Relaxed structures from a DFT study of these cases:
- tricarbonyl(trimethylenemethane)ruthenium adsorbed on a full inhibitor layer of acetylacetone (enol) (bound by Hacac → C5H7O2* + ½ H2; 3.3 per nm²) on bare Mo(110)
- the reaction Ru(tmm)(CO)3 → Ru(tmm)(CO)2* + CO* (Ru(tmm)(CO)3 = tricarbonyl(trimethylenemethane)ruthenium) at a full inhibitor layer of acetylacetone (enol) (bound by Hacac → C5H7O2* + ½ H2; 3.3 per nm²) on bare Mo(110)
- the reaction [C5H7O2]* + Ru(tmm)(CO)3 → [C5H7O2]Ru(tmm)(CO)2* + CO (Ru(tmm)(CO)3 = tricarbonyl(trimethylenemethane)ruthenium) at a full inhibitor layer of acetylacetone (enol) (bound by Hacac → C5H7O2* + ½ H2; 3.3 per nm²) on bare Mo(110)
- the reaction Ru(tmm)(CO)3 → C7H5O3Ru* + H* (by C-H scission; Ru(tmm)(CO)3 = tricarbonyl(trimethylenemethane)ruthenium) at a full inhibitor layer of acetylacetone (enol) (bound by Hacac → C5H7O2* + ½ H2; 3.3 per nm²) on bare Mo(110)
- tricarbonyl(trimethylenemethane)ruthenium adsorbed on a full inhibitor layer of acetylacetone (enol) (bound by Hacac → C5H7O2* + ½ H2; 3.3 per nm²), less one molecule per cell, on bare Mo(110)
- the reaction Ru(tmm)(CO)3 → Ru(tmm)(CO)2* + CO* (Ru(tmm)(CO)3 = tricarbonyl(trimethylenemethane)ruthenium) at a full inhibitor layer of acetylacetone (enol) (bound by Hacac → C5H7O2* + ½ H2; 3.3 per nm²), less one molecule per cell, on bare Mo(110)
- the reaction Ru(tmm)(CO)3 → C7H5O3Ru* + H* (by C-H scission; Ru(tmm)(CO)3 = tricarbonyl(trimethylenemethane)ruthenium) at a full inhibitor layer of acetylacetone (enol) (bound by Hacac → C5H7O2* + ½ H2; 3.3 per nm²), less one molecule per cell, on bare Mo(110)
- the reaction [C5H7O2]* + Ru(tmm)(CO)3 → [C5H7O2]Ru(tmm)(CO)2* + CO (Ru(tmm)(CO)3 = tricarbonyl(trimethylenemethane)ruthenium) at a full inhibitor layer of acetylacetone (enol) (bound by Hacac → C5H7O2* + ½ H2; 3.3 per nm²), less one molecule per cell, on bare Mo(110)

They can include metastable forms and reference structures, such as a clean host or a free molecule. Learned potentials proposed many of the starting structures, and made any amorphous part.

A slab (C32H41Mo88O13Ru), relaxed in r2SCAN+rVV10 with the first 44 atoms held:
175
Lattice="12.9631 0 0 -6.1003 11.8623 0 0 0 30" pbc="T T F"
Mo 6.482 0 6
Mo 9.15 0.539 6
Mo 11.819 1.078 6
Mo 1.525 1.618 6
Mo 4.194 2.157 6
Mo 6.863 2.696 6
Mo 9.532 3.235 6
Mo -0.762 3.774 6
Mo 1.906 4.314 6
Mo 4.575 4.853 6
Mo 7.244 5.392 6
Mo -3.05 5.931 6
Mo -0.381 6.47 6
Mo 2.288 7.01 6
Mo 4.957 7.549 6
Mo 7.625 8.088 6
Mo -2.669 8.627 6
Mo 0 9.166 6
Mo 2.669 9.706 6
Mo 5.338 10.245 6
Mo -4.957 10.784 6
Mo -2.288 11.323 6
Mo 0 0 8.223
Mo 2.669 0.539 8.223
Mo 5.338 1.078 8.223
Mo 8.007 1.618 8.223
Mo 10.676 2.157 8.223
Mo 0.381 2.696 8.223
Mo 3.05 3.235 8.223
Mo 5.719 3.774 8.223
Mo 8.388 4.314 8.223
Mo -1.906 4.853 8.223
Mo 0.763 5.392 8.223
Mo 3.431 5.931 8.223
Mo 6.1 6.47 8.223
Mo 8.769 7.01 8.223
Mo -1.525 7.549 8.223
Mo 1.144 8.088 8.223
Mo 3.813 8.627 8.223
Mo 6.482 9.166 8.223
Mo -3.813 9.706 8.223
Mo -1.144 10.245 8.223
Mo 1.525 10.784 8.223
Mo 4.194 11.323 8.223
Mo 9.138 0.515 10.437
Mo 11.817 1.076 10.436
Mo 6.857 2.663 10.364
Mo 9.53 3.277 10.417
Mo -3.025 5.934 10.441
Mo -0.387 6.447 10.442
Mo 4.954 7.543 10.443
Mo 7.668 8.07 10.416
Mo -2.679 8.64 10.442
Mo -2.324 11.309 10.445
Mo 0.369 11.841 10.438
Mo 1.546 1.636 10.478
Mo 4.222 2.182 10.463
Mo -0.769 3.757 10.463
Mo 1.899 4.294 10.455
Mo 4.558 4.85 10.503
Mo 7.249 5.406 10.456
Mo 2.273 7.027 10.495
Mo 0.007 9.195 10.493
Mo 2.679 9.706 10.535
Mo 5.346 10.232 10.461
Mo -4.971 10.782 10.477
Mo 8.046 1.592 12.498
Mo 8.299 4.292 12.522
Mo 0 0.075 12.628
Mo 2.728 0.593 12.561
Mo 5.266 1.054 12.559
Mo 10.638 2.075 12.59
Mo 5.862 3.734 12.643
Mo 0.68 5.446 12.626
Mo 3.477 5.897 12.592
Mo -1.504 7.593 12.557
Mo 6.428 8.984 12.585
Mo -1.109 10.255 12.643
Mo 0.334 2.755 12.746
Mo 6.082 6.512 12.66
Mo 8.891 7.032 12.702
Mo 1.155 8.043 12.658
Mo 3.808 8.62 12.685
Mo 4.213 11.311 12.693
Mo -1.941 4.799 12.848
Mo -3.844 9.713 12.774
Mo 1.58 10.844 12.796
Mo 2.958 3.213 12.955
H 2.249 4.925 13.619
O -4.56 11.564 14.029
O 9.297 5.244 14.124
O 5.825 2.169 14.176
O -0.02 6.798 14.159
O 5.77 11.158 14.182
O 11.342 3.128 14.268
O 4.902 5.975 14.295
O 2.52 8.315 14.42
O 0.239 10.013 14.368
O 2.89 11.397 14.416
C 9.168 2.016 14.529
C -1.299 6.136 14.517
C -2.436 7.165 14.53
C 7.452 9.442 14.539
C 1.571 2.768 14.619
C 5.344 4.655 14.575
C 6.037 9.861 14.598
C 8.39 0.772 14.675
C 10.622 1.992 14.706
C 4.552 2.341 14.683
C 9.228 6.544 14.748
H 1.407 1.707 14.843
C 4.2 3.721 14.758
C -4.382 10.366 14.786
H 8.64 2.877 14.948
H -2.281 8.048 15.146
H 7.576 8.539 15.12
H 4.382 0.319 15.306
H 7.354 4.702 15.426
H 2.244 5.439 15.465
H 3.57 3.973 15.629
C 0.158 9.59 15.605
H -1.909 10.024 15.603
H 6.626 0.104 15.745
H 12.257 1.088 15.747
C 4.185 1.316 15.701
C 6.32 4.584 15.731
C 2.288 8.303 15.704
C 1.315 3.495 15.832
H 4.25 9.749 15.769
C 7.515 0.705 15.897
C 11.204 1.312 15.891
H -0.634 4.609 15.905
C -1.26 5.485 15.883
C 5.31 9.516 15.854
H 3.139 1.396 15.972
H 10.668 0.388 16.093
H -2.267 5.156 16.129
C 8.573 6.671 16.094
H 7.493 6.796 16.055
H 3.941 6.99 16.088
H 5.449 8.464 16.083
H 7.208 1.699 16.211
H 6.229 3.62 16.233
C 1.681 4.855 16.183
C -4.151 10.642 16.248
C 1.154 8.887 16.251
C -1.11 9.875 16.328
H -3.313 11.299 16.448
H 6.08 5.358 16.462
H 4.793 1.464 16.603
H -0.939 6.208 16.646
H 9 7.538 16.599
C 3.187 7.553 16.632
H 8.103 0.25 16.704
H 0.949 5.452 16.703
H 8.78 5.8 16.723
H 5.716 10.107 16.686
H -5.053 11.116 16.656
H 11.1 1.977 16.757
H -3.998 9.71 16.792
H -1.017 10.786 16.93
H 0.795 1.722 16.983
C 0.859 2.804 17.026
H -1.376 9.064 17.007
H 2.586 6.86 17.22
H 3.667 8.225 17.345
H 0.981 8.687 17.302
H 0.038 3.25 17.583
Ru 2.702 3.733 17.773
C 4.193 4.862 18.214
O 4.976 5.586 18.646
C 3.307 2.154 18.687
O 3.577 1.176 19.228
C 1.699 4.433 19.173
O 1.082 4.843 20.053

A slab (C32H41Mo88O13Ru), relaxed in r2SCAN+rVV10 with the first 44 atoms held:
175
Lattice="12.9631 0 0 -6.1003 11.8623 0 0 0 30" pbc="T T F"
Mo 6.482 0 6
Mo 9.15 0.539 6
Mo 11.819 1.078 6
Mo 1.525 1.618 6
Mo 4.194 2.157 6
Mo 6.863 2.696 6
Mo 9.532 3.235 6
Mo -0.762 3.774 6
Mo 1.906 4.314 6
Mo 4.575 4.853 6
Mo 7.244 5.392 6
Mo -3.05 5.931 6
Mo -0.381 6.47 6
Mo 2.288 7.01 6
Mo 4.957 7.549 6
Mo 7.625 8.088 6
Mo -2.669 8.627 6
Mo 0 9.166 6
Mo 2.669 9.706 6
Mo 5.338 10.245 6
Mo -4.957 10.784 6
Mo -2.288 11.323 6
Mo 0 0 8.223
Mo 2.669 0.539 8.223
Mo 5.338 1.078 8.223
Mo 8.007 1.618 8.223
Mo 10.676 2.157 8.223
Mo 0.381 2.696 8.223
Mo 3.05 3.235 8.223
Mo 5.719 3.774 8.223
Mo 8.388 4.314 8.223
Mo -1.906 4.853 8.223
Mo 0.763 5.392 8.223
Mo 3.431 5.931 8.223
Mo 6.1 6.47 8.223
Mo 8.769 7.01 8.223
Mo -1.525 7.549 8.223
Mo 1.144 8.088 8.223
Mo 3.813 8.627 8.223
Mo 6.482 9.166 8.223
Mo -3.813 9.706 8.223
Mo -1.144 10.245 8.223
Mo 1.525 10.784 8.223
Mo 4.194 11.323 8.223
Mo 9.139 0.523 10.433
Mo 11.818 1.085 10.423
Mo 6.841 2.649 10.41
Mo 9.517 3.266 10.448
Mo 1.893 4.356 10.415
Mo 7.248 5.382 10.447
Mo 2.309 7.033 10.44
Mo 4.978 7.546 10.436
Mo 7.649 8.074 10.381
Mo -2.668 8.617 10.43
Mo 1.545 1.614 10.466
Mo 4.201 2.15 10.507
Mo -0.758 3.776 10.462
Mo 4.572 4.852 10.509
Mo -3.03 5.938 10.491
Mo -0.393 6.481 10.483
Mo 0 9.188 10.471
Mo 2.69 9.709 10.499
Mo 5.355 10.261 10.462
Mo -4.953 10.799 10.495
Mo -2.279 11.31 10.458
Mo 0.388 11.853 10.466
Mo 0.816 5.452 12.547
Mo -0.04 0.107 12.605
Mo 5.263 1.072 12.639
Mo 10.702 2.159 12.58
Mo 0.382 2.821 12.614
Mo 8.298 4.269 12.554
Mo 6.143 6.56 12.609
Mo 8.833 6.976 12.635
Mo 1.138 8.042 12.646
Mo 3.812 8.657 12.571
Mo 6.49 9.064 12.602
Mo -3.838 9.726 12.595
Mo -1.153 10.218 12.636
Mo 2.574 0.571 12.726
Mo 8.061 1.613 12.658
Mo 2.899 3.238 12.664
Mo 5.868 3.703 12.734
Mo 3.482 5.896 12.661
Mo -1.455 7.587 12.673
Mo 4.207 11.403 12.662
Mo -1.808 4.912 12.85
Mo 1.395 10.85 12.806
O 9.335 5.379 14.044
O 2.276 9.214 13.979
O 5.723 11.061 14.125
O 8.798 0.068 14.194
O -1.326 3.176 14.208
O 5.116 2.38 14.272
O 4.989 6.333 14.253
O 1.333 0.258 14.35
O -0.08 10.879 14.435
C 3.823 4.328 14.497
C 5.203 4.947 14.509
C 7.665 9.733 14.533
C 9.382 2.375 14.58
C 3.831 2.865 14.636
C -3.144 6.616 14.631
C 6.208 9.851 14.615
C -4.302 10.82 14.552
C 10.814 2.133 14.704
C 8.415 1.304 14.758
C -1.662 6.425 14.768
H -1.064 7.374 14.766
H 8.984 3.325 14.934
C 1.536 8.328 14.859
H 3.352 7.18 15.071
H 7.999 8.89 15.115
H 3.105 4.813 15.167
H -2.469 11.39 15.443
H 7.048 5.082 15.629
H 7.942 7.115 15.584
C 2.46 7.439 15.632
H 4.387 9.442 15.645
C -0.007 10.198 15.611
H -0.521 1.127 15.675
C 0.619 9.011 15.744
H -2.873 9.714 15.686
C -3.293 10.719 15.652
H 6.547 0.937 15.754
C 11.38 1.329 15.824
C 6.014 4.767 15.777
C 8.998 6.996 15.839
C 5.462 9.333 15.805
H 10.854 0.381 15.911
H 3.122 1.253 15.904
C 3.266 2.326 15.915
C -1.17 5.635 15.897
H 1.929 6.531 15.903
C 7.557 1.258 15.973
H 5.671 8.275 15.97
H 2.293 2.787 16.097
H 6.016 3.721 16.076
H 9.975 4.447 16.09
H -3.592 7.928 16.265
H 7.515 2.252 16.418
O -0.012 5.752 16.35
C -2.082 4.702 16.624
H 5.57 5.36 16.582
H 9.048 6.241 16.625
H 2.783 7.929 16.56
H -3.726 10.966 16.632
H 8.004 0.578 16.708
H 0.538 8.554 16.726
H 5.732 9.895 16.708
H -1.052 11.792 16.665
H 11.245 1.864 16.772
H 3.926 2.592 16.752
H -1.508 3.808 16.852
C -0.558 10.846 16.86
H -1.265 10.181 17.359
H -2.334 5.167 17.579
H 0.25 11.035 17.568
H 0.244 2.433 17.903
O 3.705 5.659 18.049
C 2.556 5.532 18.054
Ru 0.757 5.221 18.457
H 1.937 2.6 18.593
C 0.919 2.97 18.561
H -1.655 3.638 19.031
C 0.365 6.98 18.997
O 0.133 8.032 19.409
C -0.916 4.169 19.616
C 0.392 3.619 19.717
C 1.331 4.472 20.394
H -1.299 4.746 20.45
H 2.367 4.159 20.455
O 3.866 11.009 20.815
H 0.979 5.068 21.227
C 4.428 10.788 21.766

A slab (C31H41Mo88O12Ru), relaxed in r2SCAN+rVV10 with the first 44 atoms held:
173
Lattice="12.9631 0 0 -6.1003 11.8623 0 0 0 30" pbc="T T F"
Mo 6.482 0 6
Mo 9.15 0.539 6
Mo 11.819 1.078 6
Mo 1.525 1.618 6
Mo 4.194 2.157 6
Mo 6.863 2.696 6
Mo 9.532 3.235 6
Mo -0.762 3.774 6
Mo 1.906 4.314 6
Mo 4.575 4.853 6
Mo 7.244 5.392 6
Mo -3.05 5.931 6
Mo -0.381 6.47 6
Mo 2.288 7.01 6
Mo 4.957 7.549 6
Mo 7.625 8.088 6
Mo -2.669 8.627 6
Mo 0 9.166 6
Mo 2.669 9.706 6
Mo 5.338 10.245 6
Mo -4.957 10.784 6
Mo -2.288 11.323 6
Mo 0 0 8.223
Mo 2.669 0.539 8.223
Mo 5.338 1.078 8.223
Mo 8.007 1.618 8.223
Mo 10.676 2.157 8.223
Mo 0.381 2.696 8.223
Mo 3.05 3.235 8.223
Mo 5.719 3.774 8.223
Mo 8.388 4.314 8.223
Mo -1.906 4.853 8.223
Mo 0.763 5.392 8.223
Mo 3.431 5.931 8.223
Mo 6.1 6.47 8.223
Mo 8.769 7.01 8.223
Mo -1.525 7.549 8.223
Mo 1.144 8.088 8.223
Mo 3.813 8.627 8.223
Mo 6.482 9.166 8.223
Mo -3.813 9.706 8.223
Mo -1.144 10.245 8.223
Mo 1.525 10.784 8.223
Mo 4.194 11.323 8.223
Mo 9.138 0.522 10.432
Mo 11.817 1.082 10.424
Mo 6.841 2.65 10.411
Mo 9.517 3.265 10.449
Mo 1.893 4.356 10.416
Mo 7.248 5.382 10.445
Mo 2.309 7.035 10.441
Mo 4.977 7.546 10.436
Mo 7.652 8.073 10.378
Mo -2.667 8.618 10.43
Mo 1.544 1.613 10.468
Mo 4.199 2.149 10.508
Mo -0.759 3.777 10.462
Mo 4.572 4.852 10.509
Mo -3.03 5.939 10.49
Mo -0.393 6.481 10.483
Mo 0 9.188 10.472
Mo 2.689 9.71 10.497
Mo 5.357 10.259 10.46
Mo -4.95 10.798 10.495
Mo -2.279 11.31 10.458
Mo 0.387 11.854 10.464
Mo 0.816 5.452 12.548
Mo -0.049 0.11 12.61
Mo 5.261 1.072 12.64
Mo 10.701 2.16 12.581
Mo 0.381 2.82 12.614
Mo 8.303 4.269 12.556
Mo 6.142 6.559 12.606
Mo 8.833 6.971 12.629
Mo 1.139 8.043 12.643
Mo 3.821 8.663 12.576
Mo 6.492 9.066 12.593
Mo -3.844 9.729 12.597
Mo -1.154 10.221 12.634
Mo 2.572 0.564 12.733
Mo 8.057 1.612 12.655
Mo 2.899 3.241 12.664
Mo 5.869 3.706 12.73
Mo 3.483 5.899 12.661
Mo -1.459 7.59 12.675
Mo 4.209 11.388 12.661
Mo -1.802 4.913 12.849
Mo 1.395 10.854 12.804
O 9.338 5.387 14.043
O 2.274 9.216 13.977
O 8.797 0.073 14.187
O -1.333 3.188 14.208
O 5.709 11.12 14.159
O 5.117 2.385 14.268
O 4.989 6.342 14.256
O 1.323 0.278 14.353
O -0.078 10.886 14.432
C 3.828 4.336 14.493
C 5.208 4.956 14.506
C 7.643 9.753 14.518
C 9.371 2.385 14.569
C 3.834 2.871 14.636
C -3.141 6.625 14.626
C 6.182 9.888 14.602
C -4.318 10.838 14.55
C 10.803 2.149 14.706
C 8.41 1.307 14.754
C -1.66 6.435 14.766
H -1.064 7.384 14.765
H 8.964 3.331 14.926
C 1.536 8.332 14.858
H 3.359 7.199 15.075
H 7.967 8.909 15.105
H 3.112 4.823 15.162
H -2.493 11.401 15.46
H 7.043 5.129 15.63
H 7.943 7.133 15.568
C 2.46 7.443 15.632
H 4.371 9.473 15.65
C -0.011 10.201 15.607
H -0.541 1.156 15.706
C 0.615 9.014 15.74
H -2.896 9.722 15.682
C -3.317 10.726 15.657
H 6.541 0.967 15.762
C 11.359 1.361 15.842
C 6.023 4.77 15.769
C 8.996 7.012 15.828
C 5.447 9.357 15.796
H 10.832 0.414 15.937
H 3.129 1.265 15.912
C 3.275 2.338 15.92
C -1.173 5.65 15.902
H 1.938 6.526 15.888
H 5.654 8.297 15.948
C 7.563 1.252 15.977
H 6.066 3.716 16.035
H 2.305 2.802 16.107
H 9.978 4.452 16.088
H -3.594 7.944 16.254
O -0.017 5.773 16.36
H 7.556 2.232 16.452
C -2.086 4.718 16.628
H 5.558 5.322 16.591
H 9.041 6.258 16.616
H 2.77 7.927 16.567
H -3.757 10.962 16.636
H 7.997 0.538 16.686
H 0.529 8.554 16.72
H 5.729 9.908 16.702
H -1.052 11.799 16.655
H 11.214 1.91 16.779
H 3.942 2.604 16.751
H -1.507 3.832 16.869
C -0.567 10.849 16.853
H -1.283 10.188 17.345
H -2.349 5.189 17.577
H 0.236 11.03 17.568
H 0.223 2.456 17.914
O 3.701 5.657 18.044
C 2.552 5.541 18.058
Ru 0.752 5.244 18.466
H 1.918 2.618 18.599
C 0.902 2.992 18.569
C 0.384 7.008 19.007
H -1.669 3.669 19.056
O 0.181 8.063 19.426
C -0.924 4.2 19.633
C 0.382 3.644 19.728
C 1.33 4.49 20.401
H 2.364 4.171 20.458
H -1.299 4.778 20.469
H 0.984 5.088 21.236

A slab (C27H34Mo88O11Ru), relaxed in r2SCAN+rVV10 with the first 44 atoms held:
161
Lattice="12.9631 0 0 -6.1003 11.8623 0 0 0 27.5" pbc="T T F"
Mo 6.482 0 6
Mo 9.15 0.539 6
Mo 11.819 1.078 6
Mo 1.525 1.618 6
Mo 4.194 2.157 6
Mo 6.863 2.696 6
Mo 9.532 3.235 6
Mo -0.762 3.774 6
Mo 1.906 4.314 6
Mo 4.575 4.853 6
Mo 7.244 5.392 6
Mo -3.05 5.931 6
Mo -0.381 6.47 6
Mo 2.288 7.01 6
Mo 4.957 7.549 6
Mo 7.625 8.088 6
Mo -2.669 8.627 6
Mo 0 9.166 6
Mo 2.669 9.706 6
Mo 5.338 10.245 6
Mo -4.957 10.784 6
Mo -2.288 11.323 6
Mo 0 0 8.223
Mo 2.669 0.539 8.223
Mo 5.338 1.078 8.223
Mo 8.007 1.618 8.223
Mo 10.676 2.157 8.223
Mo 0.381 2.696 8.223
Mo 3.05 3.235 8.223
Mo 5.719 3.774 8.223
Mo 8.388 4.314 8.223
Mo -1.906 4.853 8.223
Mo 0.763 5.392 8.223
Mo 3.431 5.931 8.223
Mo 6.1 6.47 8.223
Mo 8.769 7.01 8.223
Mo -1.525 7.549 8.223
Mo 1.144 8.088 8.223
Mo 3.813 8.627 8.223
Mo 6.482 9.166 8.223
Mo -3.813 9.706 8.223
Mo -1.144 10.245 8.223
Mo 1.525 10.784 8.223
Mo 4.194 11.323 8.223
Mo 9.15 0.518 10.416
Mo 11.812 1.065 10.434
Mo 6.861 2.677 10.431
Mo 9.523 3.267 10.448
Mo -0.751 3.764 10.441
Mo 1.892 4.335 10.381
Mo 7.261 5.388 10.445
Mo 7.636 8.068 10.417
Mo -2.681 8.647 10.402
Mo 1.553 1.602 10.466
Mo 4.21 2.152 10.508
Mo 4.586 4.857 10.503
Mo -3.036 5.942 10.481
Mo -0.388 6.48 10.486
Mo 2.269 7.015 10.46
Mo 4.967 7.547 10.457
Mo -0.002 9.169 10.475
Mo 2.678 9.705 10.487
Mo 5.363 10.251 10.462
Mo -4.954 10.805 10.507
Mo -2.269 11.32 10.459
Mo 0.391 11.855 10.468
Mo -0.022 0.076 12.624
Mo 5.248 1.111 12.644
Mo 8.053 1.622 12.64
Mo 10.689 2.109 12.566
Mo 0.396 2.788 12.578
Mo 8.358 4.304 12.606
Mo 3.456 5.897 12.616
Mo 8.83 6.945 12.632
Mo -1.592 7.7 12.623
Mo 3.761 8.593 12.558
Mo 6.536 9.072 12.618
Mo -3.798 9.754 12.611
Mo 1.509 10.775 12.609
Mo 2.894 3.271 12.652
Mo 5.882 3.785 12.72
Mo 0.745 5.453 12.663
Mo 6.132 6.489 12.701
Mo 1.164 8.106 12.663
Mo -1.107 10.307 12.688
Mo 4.19 11.312 12.68
Mo 2.595 0.567 12.751
Mo -1.698 4.841 12.766
O 9.675 5.441 14.076
O 5.744 10.942 14.119
O 8.719 0.02 14.183
O -1.385 3.14 14.173
O 4.752 6.551 14.245
O 5.128 2.517 14.252
O 0.819 6.619 14.321
O 1.349 0.246 14.378
C 3.747 4.439 14.469
C 5.074 5.18 14.514
C 9.312 2.348 14.603
C 3.838 2.975 14.624
C -0.443 5.978 14.606
C -2.935 6.702 14.635
C 7.747 9.707 14.557
C 6.286 9.765 14.642
C -4.252 10.826 14.623
C 8.34 1.265 14.734
C 10.753 2.105 14.686
C -1.505 7.015 14.689
H 8.931 3.297 14.999
O -0.56 10.192 14.999
H 3.003 4.889 15.14
H 8.107 8.851 15.108
H -1.293 7.789 15.433
H 4.487 9.043 15.533
H 6.502 0.597 15.614
H -0.562 1.101 15.621
H 0.463 4.332 15.707
H 8.139 6.959 15.673
H -2.502 11.426 15.741
C 11.361 1.359 15.826
C -0.279 5.122 15.848
C 5.801 5.063 15.835
H 6.747 5.601 15.819
C 5.537 9.191 15.797
C -3.366 10.776 15.843
C 7.362 1.22 15.857
H 3.335 1.315 15.893
C 3.326 2.398 15.908
C 9.211 6.959 15.876
H 2.293 8.059 15.867
H 10.805 0.442 16.021
H -2.993 9.765 15.998
C -0.15 9.89 16.037
H 6.995 2.227 16.051
H 2.296 2.715 16.076
H 6.008 4.018 16.061
H -1.226 4.653 16.118
H 5.942 8.215 16.068
H -3.479 7.899 16.35
H 2.823 10.447 16.314
H 5.172 5.476 16.636
H 9.423 6.158 16.595
H 11.323 1.985 16.727
H 3.942 2.741 16.75
H 0.035 5.767 16.677
H 5.584 9.854 16.671
H -3.937 11.08 16.731
H 7.831 0.843 16.772
C 2.108 7.945 16.93
H 1.951 6.93 17.273
C 2.622 10.262 17.363
Ru 0.585 9.411 17.72
C 2.606 8.916 17.848
H 2.888 11.055 18.052
C -0.76 8.152 18.246
O -1.545 7.387 18.579
C -0.101 10.918 18.681
C 2.15 8.774 19.197
O -0.473 11.844 19.24
H 1.998 7.777 19.593
H 2.407 9.54 19.919

A slab (C27H34Mo88O11Ru), relaxed in r2SCAN+rVV10 with the first 44 atoms held:
161
Lattice="12.9631 0 0 -6.1003 11.8623 0 0 0 27.5" pbc="T T F"
Mo 6.482 0 6
Mo 9.15 0.539 6
Mo 11.819 1.078 6
Mo 1.525 1.618 6
Mo 4.194 2.157 6
Mo 6.863 2.696 6
Mo 9.532 3.235 6
Mo -0.762 3.774 6
Mo 1.906 4.314 6
Mo 4.575 4.853 6
Mo 7.244 5.392 6
Mo -3.05 5.931 6
Mo -0.381 6.47 6
Mo 2.288 7.01 6
Mo 4.957 7.549 6
Mo 7.625 8.088 6
Mo -2.669 8.627 6
Mo 0 9.166 6
Mo 2.669 9.706 6
Mo 5.338 10.245 6
Mo -4.957 10.784 6
Mo -2.288 11.323 6
Mo 0 0 8.223
Mo 2.669 0.539 8.223
Mo 5.338 1.078 8.223
Mo 8.007 1.618 8.223
Mo 10.676 2.157 8.223
Mo 0.381 2.696 8.223
Mo 3.05 3.235 8.223
Mo 5.719 3.774 8.223
Mo 8.388 4.314 8.223
Mo -1.906 4.853 8.223
Mo 0.763 5.392 8.223
Mo 3.431 5.931 8.223
Mo 6.1 6.47 8.223
Mo 8.769 7.01 8.223
Mo -1.525 7.549 8.223
Mo 1.144 8.088 8.223
Mo 3.813 8.627 8.223
Mo 6.482 9.166 8.223
Mo -3.813 9.706 8.223
Mo -1.144 10.245 8.223
Mo 1.525 10.784 8.223
Mo 4.194 11.323 8.223
Mo 9.155 0.516 10.424
Mo 11.816 1.069 10.438
Mo 6.862 2.675 10.434
Mo -0.751 3.767 10.443
Mo 1.892 4.339 10.384
Mo 7.26 5.387 10.448
Mo 7.628 8.065 10.421
Mo -2.69 8.635 10.388
Mo -2.264 11.324 10.445
Mo 1.556 1.61 10.46
Mo 4.212 2.157 10.504
Mo 9.524 3.265 10.45
Mo 4.584 4.856 10.506
Mo -3.037 5.942 10.489
Mo -0.389 6.485 10.5
Mo 2.271 7.01 10.459
Mo 4.97 7.546 10.461
Mo -0.006 9.167 10.476
Mo 2.675 9.702 10.491
Mo 5.361 10.251 10.456
Mo -4.958 10.806 10.496
Mo 0.402 11.858 10.461
Mo 0.004 0.078 12.609
Mo 10.69 2.114 12.574
Mo 0.403 2.791 12.577
Mo 8.358 4.306 12.607
Mo 3.458 5.894 12.626
Mo 8.822 6.946 12.639
Mo -1.609 7.72 12.648
Mo 3.745 8.593 12.552
Mo 6.537 9.081 12.64
Mo -3.799 9.751 12.577
Mo -1.124 10.33 12.602
Mo 1.472 10.758 12.637
Mo 2.611 0.555 12.744
Mo 5.263 1.093 12.66
Mo 8.057 1.611 12.651
Mo 2.904 3.271 12.651
Mo 5.89 3.775 12.725
Mo 0.743 5.453 12.665
Mo 6.126 6.491 12.705
Mo 1.147 8.123 12.695
Mo 4.194 11.314 12.673
Mo -1.695 4.834 12.776
O 9.681 5.45 14.08
O 5.8 10.879 14.061
O 2.643 11.859 14.144
O -1.396 3.129 14.198
O 5.151 2.495 14.263
O 4.762 6.529 14.261
O 0.829 6.62 14.324
O 1.408 0.244 14.393
C 3.766 4.414 14.475
C 5.09 5.159 14.519
C 9.306 2.312 14.629
C 3.856 2.95 14.623
C -0.431 5.977 14.618
C -2.921 6.71 14.642
C 7.821 9.712 14.585
C -4.171 10.825 14.587
C 8.347 1.214 14.742
C 10.752 2.082 14.695
C -1.49 7.016 14.699
C 6.368 9.76 14.674
H 8.919 3.253 15.036
H 3.021 4.865 15.144
H 8.192 8.861 15.135
H -1.268 7.811 15.416
H 4.538 9.106 15.531
H -2.267 11.368 15.463
H 6.606 0.349 15.621
H 12.413 1.057 15.587
H 0.487 4.346 15.728
H 8.155 6.973 15.684
H -2.743 9.708 15.723
C -3.125 10.727 15.674
C 11.373 1.305 15.807
C 5.836 5.033 15.829
H 6.768 5.595 15.807
C 5.589 9.211 15.815
C 7.389 1.068 15.874
H 3.338 1.284 15.89
C 3.332 2.367 15.902
C -0.264 5.128 15.864
C 9.228 6.971 15.884
H 10.82 0.381 15.981
H 6.073 3.989 16.033
H 6.914 2.025 16.089
H 2.302 2.69 16.065
H -1.207 4.646 16.125
H 5.953 8.223 16.095
H 1.872 7.346 16.227
H -3.453 7.905 16.363
H 1.926 9.807 16.415
H 5.21 5.419 16.646
H 9.437 6.164 16.598
H 11.341 1.902 16.728
H 3.943 2.711 16.747
H 0.04 5.775 16.696
H 5.643 9.871 16.691
H -3.543 10.991 16.654
H 7.908 0.726 16.779
C 2.415 7.297 17.163
C 2.47 9.698 17.348
H 2.781 6.318 17.451
C 3.114 8.451 17.625
O -1.398 8.7 17.81
H 2.903 10.604 17.756
C -0.327 8.573 18.201
C 3.693 8.343 18.927
Ru 1.449 8.413 18.871
H 4.094 7.388 19.243
H 4.143 9.221 19.374
C 1.127 6.882 19.974
C 1.255 9.749 20.225
O 0.966 5.945 20.61
O 1.185 10.57 21.019
